Relaxed structures from a DFT study of an adatom of Au on free-standing monolayer 1T-HfS2

They can include metastable forms and reference structures, such as a clean host or a free molecule. Learned potentials proposed many of the starting structures, and made any amorphous part.

A slab (AuHf36S72, net moment 1 μB), relaxed in r2SCAN+rVV10:
109
Lattice="21.7999 0 0 -10.8999 18.8793 0 0 0 19" pbc="T T F"
S 7.283 16.657 7.609
S 9.095 1.051 7.749
S 7.262 4.171 7.747
S 5.438 7.306 7.725
S 9.084 7.308 7.713
S 12.715 7.324 7.719
S -3.626 10.492 7.694
S -0.003 10.482 7.699
S 3.63 10.464 7.679
S 7.263 10.453 7.678
S 10.897 10.47 7.667
S 14.536 10.489 7.683
S 1.814 13.637 7.68
S 5.446 13.6 7.669
S 9.082 13.593 7.672
S 12.714 13.65 7.689
S -5.448 13.657 7.687
S -1.816 13.652 7.687
S -7.278 16.814 7.733
S -3.635 16.803 7.719
S 0.004 16.806 7.708
S 3.639 16.808 7.729
S 1.783 1.07 7.836
S 5.435 1.053 7.769
S 12.758 1.062 7.787
S 3.601 4.173 7.798
S 10.927 4.171 7.766
S 14.582 4.182 7.846
S -1.82 7.321 7.774
S 1.809 7.317 7.756
S 16.368 7.326 7.753
S 10.878 16.831 7.787
S 16.407 1.131 7.915
S -0.088 4.154 7.942
S 19.951 1.139 7.989
S 18.197 4.138 7.986
Hf 7.231 18.625 8.966
Hf 1.808 9.431 9.146
Hf 5.448 9.415 9.131
Hf 9.083 9.416 9.126
Hf 12.718 9.436 9.122
Hf -5.45 9.463 9.135
Hf 3.611 12.544 9.105
Hf 7.254 12.526 9.123
Hf 10.925 12.538 9.116
Hf -7.258 12.591 9.11
Hf -3.632 12.596 9.121
Hf -0.006 12.59 9.119
Hf 5.397 15.63 9.136
Hf 9.112 15.587 9.131
Hf -5.448 15.738 9.149
Hf -1.818 15.737 9.142
Hf 1.804 15.726 9.122
Hf 3.643 0.004 9.228
Hf 7.271 0 9.181
Hf 10.905 0.002 9.184
Hf 5.452 3.142 9.214
Hf 9.085 3.143 9.191
Hf -3.631 6.348 9.247
Hf 0.002 6.305 9.238
Hf 3.637 6.296 9.202
Hf 7.267 6.282 9.167
Hf 10.896 6.289 9.172
Hf 14.516 6.331 9.197
Hf -1.812 9.459 9.157
Hf -9.07 15.725 9.153
Hf 3.629 18.866 9.243
Hf 0.034 0.009 9.278
Hf 1.823 3.176 9.291
Hf 12.709 3.152 9.253
Hf 16.311 3.241 9.412
Hf -1.848 3.198 9.573
S 7.278 2.088 10.632
S 9.084 5.248 10.614
S 5.462 5.252 10.63
S 12.703 5.273 10.644
S 3.636 8.412 10.598
S 7.269 8.394 10.584
S 10.902 8.404 10.576
S 14.522 8.447 10.598
S -3.641 8.467 10.623
S 0.008 8.456 10.624
S 5.439 11.523 10.558
S 9.086 11.519 10.553
S 12.725 11.539 10.557
S -5.453 11.562 10.563
S -1.817 11.567 10.572
S 1.814 11.551 10.564
S 7.257 14.623 10.554
S 10.905 14.63 10.586
S -7.264 14.67 10.577
S -3.63 14.684 10.579
S 0.004 14.679 10.567
S 3.624 14.65 10.576
S 5.493 17.743 10.575
S -5.434 17.811 10.623
S -1.809 17.817 10.606
S 1.818 17.791 10.623
S 3.66 2.088 10.685
S 10.89 2.083 10.653
S 14.504 2.061 10.721
S 1.838 5.283 10.689
S 16.304 5.397 10.717
S 9.133 17.638 10.702
S -9.061 17.787 10.661
S 0.072 2.07 10.805
S -1.79 5.424 10.771
S 18.052 2.78 11.28
Au 18.942 0.708 11.391

A slab (AuHf36S72, net moment 1 μB), relaxed in rev-vdW-DF2:
109
Lattice="21.7761 0 0 -10.888 18.8586 0 0 0 19" pbc="T T F"
S 7.273 16.636 7.591
S 9.087 1.053 7.747
S 7.257 4.167 7.746
S 1.807 7.306 7.749
S 5.434 7.294 7.719
S 9.077 7.297 7.713
S 12.7 7.313 7.722
S 3.627 10.45 7.665
S 7.256 10.438 7.669
S -3.623 10.478 7.681
S -0.005 10.468 7.686
S 10.883 10.456 7.659
S 14.519 10.474 7.674
S -5.442 13.644 7.67
S -1.815 13.639 7.672
S 1.811 13.623 7.664
S 5.441 13.583 7.653
S 9.07 13.574 7.655
S 12.698 13.634 7.673
S -7.269 16.8 7.718
S -3.631 16.788 7.707
S 0.003 16.793 7.697
S 3.633 16.795 7.721
S 1.781 1.071 7.827
S 5.43 1.054 7.762
S 12.746 1.067 7.792
S 3.599 4.169 7.792
S 10.919 4.165 7.774
S -1.821 7.308 7.771
S 16.348 7.313 7.754
S 10.866 16.818 7.772
S 16.388 1.139 7.923
S 14.565 4.179 7.858
S 19.927 1.155 7.996
S -0.099 4.145 7.952
S 18.183 4.125 8.005
Hf 7.227 18.596 8.967
Hf 1.802 9.415 9.146
Hf 5.441 9.404 9.134
Hf 9.072 9.405 9.134
Hf 12.705 9.424 9.13
Hf -5.443 9.454 9.138
Hf 3.603 12.524 9.101
Hf 7.244 12.51 9.125
Hf 10.915 12.52 9.117
Hf -7.25 12.579 9.105
Hf -3.628 12.583 9.117
Hf -0.007 12.576 9.115
Hf 5.386 15.606 9.134
Hf 9.104 15.564 9.121
Hf -9.06 15.71 9.146
Hf -5.442 15.722 9.145
Hf -1.817 15.719 9.143
Hf 1.801 15.709 9.12
Hf 3.638 0.005 9.232
Hf 7.263 0 9.187
Hf 10.893 0 9.194
Hf 5.445 3.139 9.224
Hf 9.073 3.139 9.206
Hf 0 6.291 9.245
Hf 3.633 6.289 9.21
Hf 7.259 6.275 9.18
Hf 10.883 6.283 9.192
Hf 14.5 6.326 9.218
Hf -1.81 9.449 9.161
Hf 0.031 0.013 9.28
Hf 12.691 3.146 9.281
Hf 1.821 3.175 9.296
Hf -3.628 6.342 9.261
Hf 3.626 18.844 9.258
Hf 16.288 3.24 9.433
Hf 19.924 3.187 9.625
S 9.072 5.242 10.643
S 3.631 8.405 10.614
S 7.259 8.388 10.605
S 10.89 8.4 10.6
S 14.508 8.446 10.622
S -3.637 8.464 10.642
S 0.009 8.452 10.641
S 1.812 11.54 10.574
S 5.431 11.511 10.571
S 9.076 11.509 10.569
S 12.712 11.531 10.571
S -5.447 11.553 10.574
S -1.816 11.557 10.583
S 3.618 14.633 10.587
S 7.25 14.607 10.562
S 10.892 14.618 10.593
S -7.257 14.654 10.585
S -3.628 14.667 10.59
S 0.002 14.661 10.577
S 5.493 17.717 10.59
S -5.429 17.789 10.638
S -1.809 17.793 10.624
S 1.814 17.765 10.644
S 3.657 2.084 10.704
S 7.268 2.083 10.655
S 10.875 2.075 10.685
S 5.455 5.246 10.652
S 1.838 5.278 10.71
S 12.688 5.271 10.678
S 9.118 17.616 10.708
S -9.052 17.763 10.673
S 0.088 2.062 10.831
S 14.487 2.052 10.755
S -1.785 5.433 10.804
S 16.285 5.401 10.75
S 18.022 2.819 11.34
Au 18.918 0.731 11.409

A slab (AuHf36S72, charge -1), relaxed in rev-vdW-DF2:
109
Lattice="21.7761 0 0 -10.888 18.8586 0 0 0 19" pbc="T T F"
S 5.434 1.041 7.095
S 9.083 1.041 7.095
S 3.599 4.174 7.11
S 7.258 4.187 7.08
S 10.917 4.174 7.109
S -1.823 7.321 7.113
S 1.804 7.33 7.095
S 5.44 7.337 7.08
S 9.077 7.337 7.08
S 12.714 7.33 7.094
S 16.341 7.322 7.113
S -3.629 10.474 7.084
S -0.001 10.479 7.088
S 3.628 10.49 7.095
S 7.259 10.513 7.11
S 10.889 10.49 7.095
S 14.519 10.479 7.088
S -5.448 13.624 7.086
S -1.811 13.624 7.086
S 1.822 13.636 7.114
S 12.696 13.636 7.115
S -7.275 16.763 7.115
S -3.629 16.762 7.089
S 0.016 16.762 7.115
S 1.78 1.036 7.168
S 12.737 1.035 7.166
S -0.028 4.168 7.166
S 14.545 4.168 7.164
S 18.147 4.168 7.169
S 5.45 13.657 7.166
S 9.067 13.658 7.167
S 3.65 16.776 7.171
S 10.867 16.776 7.172
S 16.463 0.972 7.42
S 19.83 0.972 7.422
S 7.259 16.916 7.422
Hf 7.258 0.003 8.538
Hf 5.439 3.141 8.531
Hf 9.079 3.141 8.53
Hf 3.624 6.284 8.531
Hf 7.258 6.287 8.523
Hf 10.893 6.284 8.529
Hf -5.445 9.427 8.541
Hf -1.814 9.427 8.542
Hf 1.817 9.429 8.537
Hf 5.444 9.436 8.53
Hf 9.073 9.436 8.531
Hf 12.701 9.429 8.537
Hf -7.261 12.574 8.543
Hf -3.629 12.573 8.529
Hf 0.003 12.574 8.543
Hf -5.447 15.718 8.544
Hf -1.813 15.718 8.544
Hf 1.797 3.133 8.616
Hf 12.721 3.134 8.614
Hf -0.009 6.282 8.567
Hf 14.527 6.281 8.566
Hf 18.146 6.274 8.592
Hf 3.63 12.585 8.567
Hf 7.258 12.593 8.616
Hf 10.888 12.583 8.568
Hf 1.825 15.723 8.594
Hf 12.691 15.723 8.594
Hf -7.269 18.854 8.568
Hf 0.009 18.855 8.567
Hf 16.344 3.136 8.665
Hf 19.951 3.137 8.668
Hf 5.445 15.73 8.668
Hf 9.072 15.729 8.669
Hf 3.64 18.854 8.668
Hf 10.875 18.853 8.67
Hf 18.146 0.001 9.223
S 3.656 2.096 10.017
S 7.259 2.099 9.984
S 10.861 2.096 10.015
S 5.449 5.242 9.977
S 9.069 5.242 9.976
S 1.827 5.263 10.016
S 12.69 5.263 10.014
S -3.63 8.409 10.003
S 0.002 8.4 9.996
S 3.631 8.381 9.984
S 7.259 8.377 9.977
S 10.886 8.381 9.983
S 14.516 8.4 9.995
S -5.438 11.528 9.985
S -1.82 11.529 9.985
S 1.8 11.515 9.997
S 5.43 11.502 10.016
S 9.088 11.502 10.016
S 12.717 11.514 9.997
S -7.236 14.655 10.005
S -3.629 14.661 9.986
S -0.022 14.655 10.005
S -5.427 17.805 9.998
S -1.831 17.805 9.997
S 0.036 2.118 10.118
S 14.48 2.118 10.116
S -1.801 5.303 10.064
S 16.318 5.303 10.063
S 3.581 14.625 10.065
S 7.258 14.626 10.117
S 10.936 14.625 10.066
S -9.011 17.791 10.066
S 1.753 17.792 10.065
S 18.146 2.363 10.246
S 5.214 17.679 10.247
S 9.302 17.679 10.249
Au 18.147 0.007 11.92
